Relaxed surfaces of Ti9Si5Te2 (P21/c)

Miller indices refer to the conventional cell with roughly a = 24.0 Å, b = 6.7 Å, c = 6.7 Å, beta = 100.5°. A slab's termination, or an adsorbate's site, needn't be the most stable one. Unless it was free, the lattice is the bulk crystal's, which may come from another functional.

A (012) slab (80 Si, 32 Te and 144 Ti atoms), relaxed in r2SCAN:
256
Lattice="14.9961 0 0 1.9447 23.9247 0 0 0 26.6018" pbc="T T F"
Si 1.984 9.968 7.387
Si 8.151 13.155 7.445
Ti 2.533 2.609 7.543
Te 4.12 15.829 7.633
Te 11.68 17.262 7.56
Te 14.637 6.787 7.742
Si 10.959 2.544 7.799
Si 14.978 2.644 7.761
Ti 14.524 9.569 7.801
Si 2.907 0.092 7.937
Si 5.032 20.353 7.866
Si 8.743 20.451 7.878
Ti 12.951 4.194 8.035
Te 7.065 5.523 7.968
Si 8.061 9.837 8.031
Ti 9.939 14.859 7.974
Si 11.929 9.98 8.055
Ti 6.516 14.754 8.365
Ti 6.815 22.215 8.44
Ti 9.884 11.567 8.473
Si 16.16 23.065 8.547
Ti 9.499 4.356 8.647
Ti 1.653 15.2 8.621
Te 15.896 17.858 8.625
Ti 12.963 1.308 8.724
Ti 4.441 4.464 8.688
Ti 3.935 13.161 8.695
Ti 6.902 18.981 8.712
Ti 9.99 8.506 8.876
Ti 6.57 11.7 8.949
Ti 3.504 22.085 8.867
Ti 7.007 2.888 8.979
Ti 1.125 4.648 9.008
Ti 1.435 11.714 8.993
Ti 12.86 15.199 9.041
Ti 15.97 20.586 9.024
Ti 13.641 22.584 8.998
Ti 3.893 10.094 9.123
Ti 4.634 1.435 9.181
Te 3.955 7.218 9.247
Ti 3.45 18.921 9.184
Ti 10.102 22.092 9.244
Si 6.904 0.306 9.284
Ti 1.439 8.398 9.385
Ti 6.534 8.417 9.387
Te 8.367 16.528 9.367
Ti 13.38 18.665 9.401
Ti 9.561 1.045 9.518
Te 11.454 6.019 9.52
Ti 10.017 18.941 9.541
Ti 13.046 11.803 9.556
Si 14.808 13.637 9.573
Ti 1.081 1.109 9.673
Si 11.109 13.514 9.661
Ti 12.993 8.414 9.892
Si 2.817 3.035 10.021
Si 14.209 3.156 9.978
Si 11.916 20.627 9.963
Ti 8.473 13.575 10.099
Si 8.08 20.738 10.135
Si 5.309 23.436 10.244
Si 11.138 10.222 10.322
Si 14.802 10.167 10.286
Ti 11.544 3.184 10.363
Si 5.822 13.619 10.42
Si 2.099 13.65 10.495
Ti 5.439 20.761 10.472
Ti 8.487 10.334 10.649
Ti 3.913 15.394 10.577
Si 8.925 3.162 10.705
Si 11.751 0.568 10.766
Si 5.128 3.276 10.774
Te 5.394 17.882 10.801
Si 2.755 20.756 10.807
Si 14.148 20.815 10.767
Ti 7.048 4.96 10.874
Si 5.812 10.303 10.92
Te 8.504 7.447 11.008
Si 2.09 10.297 11.032
Ti 10.4 15.477 11.208
Ti 15.491 15.53 11.177
Te 12.97 16.694 11.199
Ti 15.895 22.786 11.188
Te 0.945 6.268 11.256
Ti 3.898 12.088 11.338
Ti 3.484 5.113 11.421
Si 10.149 23.551 11.406
Ti 13.365 5.086 11.499
Ti 6.948 1.779 11.59
Ti 12.952 13.842 11.552
Ti 15.884 19.222 11.613
Ti 7.503 22.859 11.568
Ti 6.946 15.597 11.708
Ti 12.424 22.526 11.683
Ti 0.987 3.452 11.817
Ti 3.951 8.716 11.783
Ti 10.472 12.192 11.793
Ti 15.422 12.213 11.885
Ti 9.972 20.947 11.861
Ti 13.551 1.892 12.039
Ti 10.012 5.194 11.955
Ti 12.979 10.531 12.141
Ti 7.434 19.306 12.131
Ti 12.514 19.321 12.13
Ti 3.435 1.546 12.174
Ti 3.986 22.572 12.158
Si 0.799 0.821 12.311
Ti 6.967 12.258 12.342
Te 9.962 18.126 12.26
Ti 15.477 8.848 12.424
Ti 10.425 8.895 12.396
Te 2.411 16.955 12.459
Ti 10.035 1.613 12.605
Te 12.931 7.698 12.578
Si 5.04 14.099 12.638
Si 8.782 14.057 12.626
Te 5.484 6.495 12.67
Ti 3.913 19.407 12.676
Ti 6.964 8.967 12.8
Si 11.769 3.582 12.913
Si 8.135 3.68 12.885
Ti 2.455 14.131 13.029
Si 5.84 21.101 12.971
Si 1.986 21.16 13.051
Si 14.267 23.863 13.058
Si 5.044 10.649 13.231
Si 8.806 10.712 13.221
Ti 5.492 3.694 13.26
Ti 14.403 21.21 13.342
Si 11.089 14.192 13.381
Si 14.852 14.255 13.371
Si 5.629 1.041 13.544
Si 2.913 3.743 13.551
Si 14.055 3.803 13.631
Ti 2.444 10.773 13.572
Si 11.76 21.223 13.717
Si 8.126 21.322 13.689
Ti 12.931 15.937 13.802
Ti 0.986 5.497 13.926
Te 14.412 18.408 13.932
Si 11.114 10.846 13.975
Si 14.855 10.805 13.964
Te 6.965 17.206 14.024
Ti 9.861 23.29 13.997
Te 2.489 7.949 14.143
Ti 9.471 16.008 14.205
Ti 4.418 16.055 14.177
Si 2.155 0.158 14.291
Te 9.934 6.777 14.341
Ti 12.928 12.645 14.259
Ti 0.913 2.332 14.444
Ti 16.461 23.358 14.428
Ti 7.382 5.583 14.472
Ti 12.461 5.598 14.47
Ti 6.917 14.372 14.461
Ti 9.883 19.709 14.647
Ti 6.345 23.012 14.563
Ti 9.923 3.956 14.741
Ti 4.474 12.691 14.717
Ti 9.423 12.712 14.809
Ti 15.944 16.188 14.819
Ti 3.913 21.451 14.784
Ti 7.472 2.377 14.919
Ti 12.949 9.307 14.894
Ti 12.392 2.045 15.034
Ti 4.012 5.681 14.989
Ti 6.943 11.062 15.05
Ti 12.948 23.125 15.012
Ti 6.53 19.817 15.102
Si 9.746 1.352 15.196
Ti 16.411 19.79 15.181
Ti 15.998 12.815 15.264
Te 3.954 18.635 15.346
Ti 4 2.117 15.413
Te 6.925 8.21 15.403
Ti 4.404 9.373 15.425
Ti 9.495 9.426 15.394
Si 2.809 14.606 15.569
Te 11.391 17.457 15.594
Si 14.084 14.6 15.682
Ti 12.847 19.943 15.727
Si 6.2 0.411 15.835
Si 2.144 4.147 15.795
Si 5.748 4.089 15.834
Te 14.502 7.022 15.801
Si 14.767 21.628 15.828
Si 10.97 21.742 15.896
Ti 0.987 9.51 16.025
Ti 11.408 14.57 15.953
Ti 14.457 4.143 16.13
Si 2.801 11.253 16.107
Si 14.073 11.284 16.181
Ti 8.351 21.719 16.239
Si 5.093 14.736 16.316
Si 8.757 14.682 16.28
Si 14.586 1.467 16.358
Si 11.816 4.166 16.467
Ti 11.422 11.328 16.502
Si 7.979 4.277 16.639
Si 5.687 21.747 16.624
Si 2.082 21.868 16.58
Ti 6.903 16.489 16.71
Si 8.786 11.39 16.941
Ti 3.819 23.794 16.929
Si 5.087 11.267 17.029
Ti 6.85 13.1 17.046
Ti 9.878 5.963 17.061
Te 8.442 18.884 17.082
Ti 10.334 23.859 17.084
Ti 6.515 6.238 17.2
Te 11.529 8.375 17.235
Ti 3.46 16.506 17.217
Ti 13.361 16.487 17.215
Si 11.047 0.672 17.318
Ti 9.794 2.811 17.357
Ti 1.45 5.982 17.418
Te 15.94 17.686 17.355
Ti 15.262 23.468 17.421
Ti 16.002 14.809 17.479
Ti 6.254 2.319 17.604
Ti 3.925 4.318 17.578
Ti 7.036 9.705 17.561
Ti 3.464 13.19 17.609
Ti 3.774 20.255 17.594
Ti 12.889 22.015 17.623
Ti 1.396 2.818 17.734
Ti 13.325 13.204 17.653
Ti 9.906 16.398 17.726
Ti 12.993 5.923 17.89
Ti 0.965 11.743 17.907
Ti 15.454 20.44 17.914
Ti 6.932 23.596 17.878
Te 3.999 7.045 17.977
Ti 3.246 9.704 17.981
Ti 10.396 20.547 17.955
Si 3.735 1.838 18.055
Ti 10.011 13.337 18.129
Ti 13.081 2.688 18.162
Ti 13.38 10.15 18.237
Si 7.966 14.924 18.546
Ti 9.956 10.045 18.628
Si 11.835 15.066 18.571
Te 12.83 19.38 18.634
Ti 6.945 20.71 18.567
Si 15.043 0.887 18.665
Si 11.152 4.453 18.724
Si 14.864 4.551 18.735
Ti 5.371 15.334 18.801
Si 4.918 22.26 18.84
Si 8.936 22.359 18.803
Te 5.259 18.116 18.86
Te 8.216 7.641 19.041
Te 0.779 9.075 18.968
Ti 2.366 22.295 19.058
Si 11.745 11.749 19.157
Si 2.915 14.936 19.215

A (121) slab (80 Si, 32 Te and 144 Ti atoms), relaxed in r2SCAN with the first 103 atoms held:
256
Lattice="14.9121 0 0 -5.0584 24.1187 0 0 0 27.9146" pbc="T T F"
Ti -0.064 5.194 11.73
Si -2.159 10.639 11.748
Si 6.754 14.105 11.727
Ti 9.888 5.203 11.756
Si 9.042 10.632 11.781
Si 3.043 14.098 11.761
Ti 0.948 19.543 11.778
Ti 5.908 19.534 11.753
Ti 9.329 23.148 11.942
Te 12.384 6.374 12.052
Ti 10.895 8.878 12.063
Ti 0.443 13.998 12.098
Ti 3.386 21.172 12.079
Si 1.86 0.722 12.184
Ti -2.571 19.458 12.183
Ti 6.433 5.092 12.285
Te 4.929 7.594 12.295
Ti 0.91 22.71 12.321
Si -2.16 13.953 12.446
Si 3.327 23.78 12.441
Si 8.252 3.288 12.47
Ti 2.45 8.771 12.544
Ti 7.399 8.784 12.512
Si 9.042 13.946 12.481
Ti 5.904 23.024 12.529
Si 4.581 3.265 12.58
Ti 10.839 12.164 12.729
Te 0.452 16.829 12.704
Ti 1.973 3.259 12.879
Ti 4.926 10.429 12.879
Ti -2.496 22.578 12.946
Ti -1.041 8.674 13.003
Te 7.92 18.045 12.968
Si 10.461 20.917 13.14
Si 10.534 3.219 13.219
Ti 2.467 12.067 13.181
Si -0.68 20.899 13.224
Si -0.607 3.202 13.303
Ti 7.386 12.051 13.262
Ti 10.895 15.445 13.44
Ti 12.35 1.541 13.497
Te 1.934 6.074 13.476
Ti 4.927 13.689 13.565
Ti 7.88 20.859 13.565
Te 9.402 7.29 13.739
Ti -0.986 11.955 13.714
Ti 3.95 1.094 13.915
Ti 2.455 15.335 13.931
Ti 7.404 15.348 13.9
Si 5.273 20.854 13.863
Si 6.526 0.339 14.003
Si 0.812 10.173 13.962
Si 12.014 10.166 13.998
Si 1.601 20.831 13.973
Ti 8.944 1.409 14.122
Te 4.925 16.524 14.148
Ti 3.421 19.027 14.159
Ti 12.425 4.661 14.26
Ti 9.411 10.12 14.346
Si 7.993 23.397 14.259
Ti 6.468 2.946 14.364
Ti -1.042 15.24 14.381
Te -2.53 17.745 14.392
Ti 0.525 0.971 14.502
Ti 3.946 4.585 14.69
Ti 8.905 4.576 14.665
Si 3.1 10.014 14.716
Si 6.811 10.021 14.683
Si 0.811 13.487 14.662
Si 12.012 13.48 14.695
Ti -0.035 18.915 14.688
Ti 9.918 18.924 14.713
Ti 3.387 22.53 14.877
Te 6.441 5.755 14.986
Ti 4.953 8.26 14.998
Ti 9.412 13.38 15.032
Ti -2.556 20.554 15.014
Si 10.83 0.104 15.119
Ti 6.399 18.839 15.118
Ti 0.491 4.473 15.219
Te -1.014 6.976 15.23
Ti 9.88 22.091 15.256
Si 2.31 2.67 15.405
Ti 1.457 8.165 15.447
Si 3.1 13.327 15.416
Si 6.81 13.335 15.381
Si -2.615 23.161 15.375
Si 13.551 2.646 15.515
Ti 11.42 8.152 15.478
Ti -0.039 22.406 15.463
Te 9.422 16.21 15.639
Ti 4.897 11.545 15.664
Ti 10.943 2.641 15.813
Ti -1.016 9.811 15.813
Ti 7.929 8.055 15.938
Te 1.977 17.427 15.902
Ti 6.474 21.96 15.881
Ti 11.437 11.449 16.116
Si 4.519 20.299 16.075
Si 4.591 2.601 16.154
Si 8.362 2.583 16.238
Ti 1.444 11.433 16.197
Si 8.29 20.281 16.159
Si 7.286 4.498 7.43
Si 11.235 4.291 7.506
Ti 9.164 2.879 7.74
Te 6.622 8.651 7.673
Ti 4.916 22.082 7.904
Te 9.508 19.469 8.009
Si 2.303 22.047 8.007
Si 3.512 1.162 8.195
Si -1.606 22.576 8.173
Ti 5.78 2.574 8.332
Ti 0.101 20.826 8.261
Ti 9.333 5.772 8.387
Si 10.081 0.629 8.466
Ti 1.135 2.168 8.529
Te 3.339 7.031 8.529
Ti 3.415 4.143 8.581
Ti 6.411 11.251 8.616
Si 0.003 11.222 8.839
Si 3.814 11.306 8.846
Ti -2.969 20.558 8.811
Ti 12.279 2.234 8.885
Ti 5.86 5.891 8.886
Te 10.966 8.329 8.933
Ti 6.92 20.194 8.977
Ti 0.924 5.839 9.06
Ti 1.912 9.617 9.155
Ti 0.465 23.754 9.238
Si 14.272 0.302 9.287
Si 7.715 1.321 9.267
Ti 6.396 14.606 9.317
Ti 3.618 20.178 9.256
Ti 9.364 21.885 9.25
Ti 12.298 5.641 9.367
Te 6.532 17.406 9.438
Ti 6.856 23.311 9.443
Si -0.702 3.928 9.497
Si 3.785 14.514 9.521
Si -0.037 14.565 9.543
Si 10.456 3.872 9.708
Ti 8.39 9.31 9.72
Ti -1.566 9.51 9.667
Te -1.017 18.735 9.738
Ti 1.819 12.764 9.837
Ti -3.16 23.739 9.821
Ti 7.872 3.867 10.01
Ti 4.965 9.274 9.986
Ti 10.846 11.061 10.01
Ti 3.487 23.209 10.04
Si 1.553 21.508 10.214
Ti 8.374 12.664 10.297
Si 1.585 3.859 10.362
Si 5.286 3.865 10.354
Ti -1.521 12.644 10.375
Si 5.313 21.56 10.363
Ti 1.853 15.913 10.456
Ti 3.356 2.163 10.575
Te 7.908 6.702 10.553
Te 0.363 7.932 10.705
Ti 10.846 14.232 10.694
Ti -1.071 21.53 10.654
Ti 4.992 12.567 10.808
Te 10.851 17.052 10.871
Ti 9.871 1.71 11.029
Si 6.754 10.763 11.047
Ti -1.534 15.918 11
Si -3.702 21.497 10.954
Si 12.465 0.923 11.128
Si 3.093 10.77 11.069
Ti 8.329 15.979 11.111
Ti 9.389 19.603 11.087
Si 7.59 21.45 11.081
Ti -0.032 2.017 11.166
Ti 3.432 5.397 11.21
Te 3.392 18.309 11.26
Ti 12.391 3.556 11.434
Ti 0.471 10.752 11.447
Ti 4.981 15.885 11.382
Si -0.984 24.045 11.415
Ti 6.45 1.598 11.591
Ti 6.372 0.918 16.411
Ti 1.956 20.261 16.445
Ti -1.024 13.074 16.538
Ti 4.939 14.82 16.453
Te 11.03 5.419 16.62
Ti 7.965 11.307 16.622
Ti 12.957 0.428 16.69
Te 3.414 6.648 16.672
Si 9.774 9.555 16.82
Si -0.644 20.234 16.751
Si 6.078 9.476 16.939
Ti 1.484 14.711 16.935
Ti 11.366 14.727 16.949
Si 10.55 20.236 16.929
Ti 3.026 0.829 17.033
Si -4.43 23.871 17.132
Ti 0.515 2.333 17.239
Ti 3.457 9.5 17.233
Ti -2.562 18.449 17.204
Si 2.116 22.803 17.203
Ti 9.436 0.394 17.275
Ti 6.416 4.075 17.271
Te -1.009 15.955 17.288
Ti 2.953 4.01 17.492
Ti 9.044 18.222 17.465
Ti 4.003 18.312 17.524
Ti 12.871 3.679 17.638
Si 0.877 9.395 17.587
Si 6.089 12.809 17.604
Si 9.742 12.816 17.556
Ti 7.955 14.638 17.568
Ti -2.442 21.886 17.6
Si 12.049 9.36 17.66
Te 6.511 17.206 17.733
Ti -0.96 7.644 17.903
Ti 3.465 12.727 17.936
Ti 6.402 20.042 17.867
Ti 8.726 22.018 17.934
Si -0.232 23.507 18.032
Ti 0.542 18.395 18.073
Ti 4.06 21.56 18.132
Ti 9.596 3.584 18.162
Ti 10.36 7.603 18.232
Si 11.391 1.786 18.306
Te 0.345 4.964 18.339
Si 0.885 12.638 18.29
Si 6.337 22.901 18.295
Si 7.601 2.017 18.415
Ti 5.412 7.46 18.387
Ti -1.03 10.907 18.517
Si 11.966 12.665 18.453
Ti 5.03 2.151 18.622
Te 7.968 6.31 18.637
Ti 7.989 9.179 18.636
Ti 0.661 21.241 18.726
Te 3.424 15.617 18.839
Ti 1.994 7.496 18.886
Ti 5.414 10.775 18.947
Ti 10.243 10.723 18.983
Si 2.566 19.641 19.041
Si -1.393 19.833 18.968
Te 10.899 16.944 19.109
Ti -1.005 13.992 19.218
Ti 7.927 12.266 19.303
Ti 2.089 10.646 19.531
Ti 10.211 14.325 19.473
Te 4.706 4.725 19.561
Ti 5.444 13.898 19.681
Si 0.122 8.922 19.772
Si 3.924 8.855 19.782
Ti 2.084 13.665 20.218
Si 3.964 12.122 20.538
Si 0.132 12.159 20.49
Te 7.825 14.702 20.667
